Relaxed surfaces of Zr7AlMn2Ru2O2 (Imm2)

Miller indices refer to the conventional cell with roughly a = 8.7 Å, b = 8.7 Å, c = 12.2 Å. A slab's termination, or an adsorbate's site, needn't be the most stable one. Unless it was free, the lattice is the bulk crystal's, which may come from another functional.

A (001) slab (4 Al, 8 Mn, 8 O, 8 Ru and 28 Zr atoms, net moment 2.8 μB), relaxed in r2SCAN with the first 21 atoms held:
56
Lattice="8.6181 0 0 0 8.7 0 0 0 26.736" pbc="T T F"
Zr 1.661 1.652 11.566
Zr 6.957 1.652 11.566
Zr 1.661 7.048 11.566
Zr 6.957 7.048 11.566
Zr 4.309 0 12.29
Ru 4.309 2.773 12.56
Ru 4.309 5.927 12.56
Zr 2.256 4.35 13.042
Zr 6.362 4.35 13.042
O 2.149 0 13.105
O 6.469 0 13.105
Mn 0 2.889 13.631
Mn 0 5.811 13.631
Zr 0 0 13.924
Zr 2.684 1.605 14.663
Zr 5.934 1.605 14.663
Zr 2.684 7.095 14.663
Zr 5.934 7.095 14.663
Zr 4.309 4.35 15.453
Mn 1.396 4.35 15.645
Mn 7.222 4.35 15.645
Mn 4.309 1.429 7.535
Mn 4.309 7.271 7.535
Zr 4.309 4.35 8.007
Zr 1.712 2.752 8.613
Zr 6.906 2.752 8.613
Zr 1.712 5.948 8.613
Zr 6.906 5.948 8.613
Mn 2.848 0 9.322
Mn 5.77 0 9.322
Zr 0 0 9.378
Al 4.309 2.138 10.088
O 0 2.191 10.072
O 0 6.509 10.072
Al 4.309 6.562 10.088
Ru 2.889 4.35 10.455
Ru 5.729 4.35 10.455
Zr 0 4.35 10.845
Al 0 2.134 16.132
Al 0 6.566 16.132
O 4.309 2.166 16.197
O 4.309 6.534 16.197
Ru 1.478 0 16.659
Ru 7.14 0 16.659
Zr 4.309 0 16.905
Zr 2.629 2.708 17.721
Zr 5.99 2.708 17.721
Zr 2.629 5.992 17.721
Zr 5.99 5.992 17.721
Ru 0 1.504 18.522
Ru 0 7.196 18.522
Zr 0 4.35 18.652
O 2.074 4.35 18.829
O 6.544 4.35 18.829
Zr 1.916 0 19.251
Zr 6.702 0 19.251

A (101) slab (8 Al, 16 Mn, 16 O, 16 Ru and 56 Zr atoms), relaxed in r2SCAN with the first 42 atoms held:
112
Lattice="8.6181 0 0 0 15.0356 0 0 0 27.7194" pbc="T T F"
Zr 1.625 4.065 12.242
Zr 6.993 4.065 12.242
Zr 0 6.929 12.178
Zr 2.684 11.582 12.242
Zr 5.934 11.582 12.242
Zr 4.309 14.446 12.178
O 2.16 6.264 12.649
O 6.459 6.264 12.649
O 2.149 13.782 12.649
O 6.469 13.782 12.649
O 0 2.487 12.651
Al 4.309 2.528 12.666
Al 0 10.046 12.666
O 4.309 10.005 12.651
Zr 1.661 0.957 13.106
Zr 6.957 0.957 13.106
Zr 4.309 5.596 13.124
Zr 2.648 8.475 13.106
Zr 5.97 8.475 13.106
Zr 0 13.113 13.124
Ru 4.309 0.796 14.596
Ru 0 8.313 14.596
Ru 2.889 3.386 14.691
Ru 5.729 3.386 14.691
Ru 1.42 10.904 14.691
Ru 7.198 10.904 14.691
Zr 0 3.118 14.882
Zr 1.625 5.922 14.86
Zr 6.993 5.922 14.86
Zr 4.309 10.636 14.882
Zr 2.684 13.44 14.86
Zr 5.934 13.44 14.86
Mn 4.309 7.506 15.311
Mn 0 15.024 15.311
Zr 2.256 1.315 16.161
Zr 6.362 1.315 16.161
O 0 5.015 16.214
Al 4.309 5.014 16.17
Zr 2.053 8.832 16.161
Zr 6.565 8.832 16.161
Al 0 12.532 16.17
O 4.309 12.532 16.214
Ru 0 2.701 7.312
Ru 4.309 10.219 7.312
Zr 1.659 0.822 7.791
Zr 6.959 0.822 7.791
Zr 2.65 8.339 7.791
Zr 5.968 8.339 7.791
Zr 4.309 5.535 7.884
Ru 1.561 6.044 7.88
Ru 7.057 6.044 7.88
Zr 0 13.053 7.884
Ru 2.748 13.562 7.88
Ru 5.87 13.562 7.88
Mn 4.309 2.487 8.3
Mn 0 10.004 8.3
Zr 1.8 3.783 8.853
Zr 6.818 3.783 8.853
Zr 2.509 11.301 8.853
Zr 6.109 11.301 8.853
O 4.309 7.473 9.135
O 0 14.991 9.135
Al 4.309 0.016 9.204
Al 0 7.533 9.204
Ru 0 5.177 10.185
Ru 4.309 12.695 10.185
Zr 0 1.81 10.428
Zr 2.664 6.531 10.414
Zr 5.954 6.531 10.414
Zr 4.309 9.328 10.428
Zr 1.645 14.048 10.414
Zr 6.973 14.048 10.414
Mn 4.309 4.127 10.511
Mn 0 11.645 10.511
Mn 2.885 1.751 10.555
Mn 5.733 1.751 10.555
Mn 1.424 9.269 10.555
Mn 7.194 9.269 10.555
Ru 4.309 2.619 17.198
Ru 0 10.137 17.198
Zr 1.694 4.085 17.447
Zr 6.924 4.085 17.447
Zr 2.615 11.603 17.447
Zr 6.003 11.603 17.447
Zr 0 6.88 17.512
Zr 4.309 14.397 17.512
Mn 0 1.659 17.812
Mn 2.929 6.727 17.781
Mn 5.689 6.727 17.781
Mn 4.309 9.177 17.812
Mn 1.38 14.244 17.781
Mn 7.238 14.244 17.781
Zr 4.309 4.377 19.249
Zr 0 11.895 19.249
Zr 2.73 1.605 19.316
Zr 5.889 1.605 19.316
Zr 1.58 9.123 19.316
Zr 7.039 9.123 19.316
O 4.309 0.013 19.762
O 2.166 3.777 19.777
O 6.453 3.777 19.777
O 0 7.531 19.762
O 2.144 11.295 19.777
O 6.475 11.295 19.777
Al 0 0.053 20.002
Zr 0 3.23 19.983
Zr 1.571 5.934 20.011
Zr 7.047 5.934 20.011
Al 4.309 7.571 20.002
Zr 4.309 10.748 19.983
Zr 2.738 13.452 20.011
Zr 5.88 13.452 20.011

A (110) slab (8 Al, 16 Mn, 16 O, 16 Ru and 56 Zr atoms), relaxed in r2SCAN with the first 42 atoms held:
112
Lattice="12.2629 0 0 0 12.2459 0 0 0 26.7391" pbc="T T F"
Zr 6.13 2.284 11.607
Zr 12.261 3.723 11.572
Zr 2.357 6.065 11.589
Zr 10.017 6.065 11.589
Zr 12.261 8.407 11.607
Zr 6.13 9.846 11.572
Zr 3.885 12.188 11.589
Zr 8.488 12.188 11.589
Zr 9.227 2.971 12.367
Zr 3.095 9.094 12.367
Ru 11.197 0.941 12.598
Ru 5.066 7.064 12.598
Ru 7.123 4.945 12.699
Ru 0.992 11.068 12.699
Zr 1.474 1.387 13.048
Zr 7.606 7.51 13.048
O 7.668 1.455 13.116
Al 4.594 4.539 13.101
O 10.75 4.526 13.114
O 1.537 7.578 13.116
O 4.619 10.649 13.114
Al 10.725 10.662 13.101
Mn 2.064 4.012 13.623
Mn 8.195 10.135 13.623
Mn 4.077 1.992 13.659
Mn 10.209 8.115 13.659
Zr 12.261 6.06 13.932
Zr 6.13 12.183 13.932
Zr 9.227 0.691 14.626
Zr 3.095 6.814 14.626
Zr 6.854 2.975 14.651
Zr 11.526 2.975 14.651
Zr 9.227 5.259 14.675
Zr 0.722 9.098 14.651
Zr 5.395 9.098 14.651
Zr 3.095 11.381 14.675
Zr 6.13 6.012 15.37
Zr 12.261 12.135 15.37
Mn 4.077 3.957 15.642
Mn 10.209 10.08 15.642
Mn 2.064 1.937 15.679
Mn 8.195 8.06 15.679
Mn 8.296 4.089 7.496
Mn 2.165 10.212 7.496
Mn 10.047 1.939 7.576
Mn 3.916 8.062 7.576
Zr 12.186 0.037 8.034
Zr 6.055 6.16 8.034
Zr 3.035 0.783 8.581
Zr 0.671 2.984 8.63
Zr 5.436 2.988 8.571
Zr 3.173 5.301 8.62
Zr 9.166 6.906 8.581
Zr 6.803 9.107 8.63
Zr 11.568 9.111 8.571
Zr 9.304 11.424 8.62
Mn 8.144 1.9 9.406
Mn 10.327 4.079 9.383
Zr 0.022 6.079 9.373
Mn 2.012 8.023 9.406
Mn 4.196 10.202 9.383
Zr 6.153 12.202 9.373
O 4.61 1.499 10.103
Al 10.684 1.52 10.145
O 1.561 4.508 10.08
Zr 7.692 4.519 10.086
Al 4.553 7.643 10.145
O 10.742 7.622 10.103
Zr 1.56 10.642 10.086
O 7.692 10.631 10.08
Ru 0.991 1 10.466
Ru 5.086 5.063 10.541
Ru 7.122 7.123 10.466
Ru 11.217 11.186 10.541
Zr 3.097 3.03 10.851
Zr 9.229 9.153 10.851
Al 4.66 1.464 16.123
Al 10.791 7.587 16.123
O 10.738 1.438 16.199
O 7.677 4.492 16.209
O 4.607 7.561 16.199
O 1.545 10.615 16.209
Zr 1.496 4.529 16.263
Zr 7.627 10.652 16.263
Ru 11.145 5.017 16.548
Ru 5.014 11.14 16.548
Ru 7.194 1.029 16.699
Ru 1.063 7.152 16.699
Zr 9.181 2.939 16.89
Zr 3.049 9.062 16.89
Zr 6.096 3.674 17.693
Zr 3.852 5.979 17.743
Zr 12.228 9.797 17.693
Zr 9.983 12.102 17.743
Zr 0.013 2.191 17.805
Zr 8.498 6.051 17.768
Zr 6.145 8.314 17.805
Zr 2.367 12.173 17.768
Ru 4.969 0.877 18.475
Ru 11.1 7 18.475
Zr 3.172 2.877 18.625
Zr 9.304 9 18.625
Ru 0.935 5.035 18.66
Ru 7.067 11.158 18.66
O 1.591 1.484 18.885
O 4.578 4.425 18.87
O 7.722 7.607 18.885
O 10.71 10.548 18.87
Al 10.717 4.497 19.011
Al 4.586 10.62 19.011
Zr 7.397 1.226 19.298
Zr 1.265 7.349 19.298

A (011) slab (8 Al, 16 Mn, 16 O, 16 Ru and 56 Zr atoms), relaxed in r2SCAN with the first 36 atoms held:
112
Lattice="8.7 0 0 0 14.9884 0 0 0 29.1031" pbc="T T F"
Mn 2.889 1.689 13.096
Mn 5.811 1.689 13.096
Mn 4.35 4.138 13.112
Mn 1.461 9.183 13.096
Mn 7.239 9.183 13.096
Mn 0 11.633 13.112
Zr 0 1.928 13.265
Zr 2.698 6.538 13.267
Zr 6.002 6.538 13.267
Zr 4.35 9.422 13.265
Zr 1.652 14.032 13.267
Zr 7.048 14.032 13.267
Ru 0 4.961 13.661
Ru 4.35 12.455 13.661
O 0 0.022 14.552
Al 2.148 3.758 14.551
Al 6.552 3.758 14.551
Zr 0 7.403 14.603
O 4.35 7.516 14.552
Al 2.202 11.252 14.551
Al 6.498 11.252 14.551
Zr 4.35 14.897 14.603
Mn 4.35 2.533 15.396
Mn 0 10.027 15.396
Zr 1.605 0.989 15.886
Zr 7.095 0.989 15.886
Zr 4.35 5.608 15.851
Zr 2.745 8.483 15.886
Zr 5.955 8.483 15.886
Zr 0 13.102 15.851
Ru 0 3.328 15.984
Ru 1.577 5.828 16.006
Ru 7.123 5.828 16.006
Ru 4.35 10.822 15.984
Ru 2.773 13.322 16.006
Ru 5.927 13.322 16.006
Zr 4.35 4.475 7.615
Zr 0 11.969 7.615
Al 2.184 1.208 7.754
Al 6.516 1.208 7.754
Al 2.166 8.702 7.754
Al 6.534 8.702 7.754
Mn 4.35 7.372 8.356
Mn 0 14.867 8.356
Zr 0 3.057 8.767
Zr 1.651 5.982 8.805
Zr 7.049 5.982 8.805
Zr 4.35 10.551 8.767
Zr 2.699 13.476 8.805
Zr 6.001 13.476 8.805
Ru 4.35 0.674 8.974
Ru 2.556 3.411 8.98
Ru 6.144 3.411 8.98
Ru 0 8.168 8.974
Ru 1.794 10.906 8.98
Ru 6.906 10.906 8.98
Zr 1.611 0.931 10.629
Zr 7.089 0.931 10.629
Zr 4.35 5.627 10.593
Zr 2.739 8.425 10.629
Zr 5.961 8.425 10.629
Zr 0 13.121 10.593
Zr 4.35 2.541 10.732
Zr 0 10.035 10.732
O 0 2.517 11.024
O 2.169 6.252 11.042
O 6.531 6.252 11.042
O 4.35 10.011 11.024
O 2.181 13.747 11.042
O 6.519 13.747 11.042
Zr 0 6.909 11.443
Zr 4.35 14.403 11.443
Zr 1.588 4.093 11.497
Zr 7.112 4.093 11.497
Zr 2.762 11.587 11.497
Zr 5.938 11.587 11.497
Zr 2.696 3.484 17.588
Zr 6.004 3.484 17.588
Zr 1.654 10.978 17.588
Zr 7.046 10.978 17.588
Zr 4.35 0.688 17.678
Zr 0 8.183 17.678
Zr 0 5.041 17.912
Zr 4.35 12.535 17.912
O 2.194 1.306 18.08
O 6.506 1.306 18.08
O 4.35 5.014 18.071
O 2.156 8.8 18.08
O 6.544 8.8 18.08
O 0 12.508 18.071
Zr 0 1.911 18.611
Zr 2.766 6.627 18.556
Zr 5.934 6.627 18.556
Zr 4.35 9.405 18.611
Zr 1.584 14.121 18.556
Zr 7.116 14.121 18.556
Mn 1.437 4.24 20.092
Mn 7.263 4.24 20.092
Mn 0 6.647 20.132
Mn 2.913 11.734 20.092
Mn 5.787 11.734 20.092
Mn 4.35 14.141 20.132
Zr 4.35 4.38 20.242
Zr 0 11.874 20.242
Zr 2.751 1.622 20.268
Zr 5.949 1.622 20.268
Zr 1.599 9.116 20.268
Zr 7.101 9.116 20.268
Ru 0 0.03 20.408
Ru 4.35 7.524 20.408
O 4.35 2.546 21.253
O 0 10.04 21.253
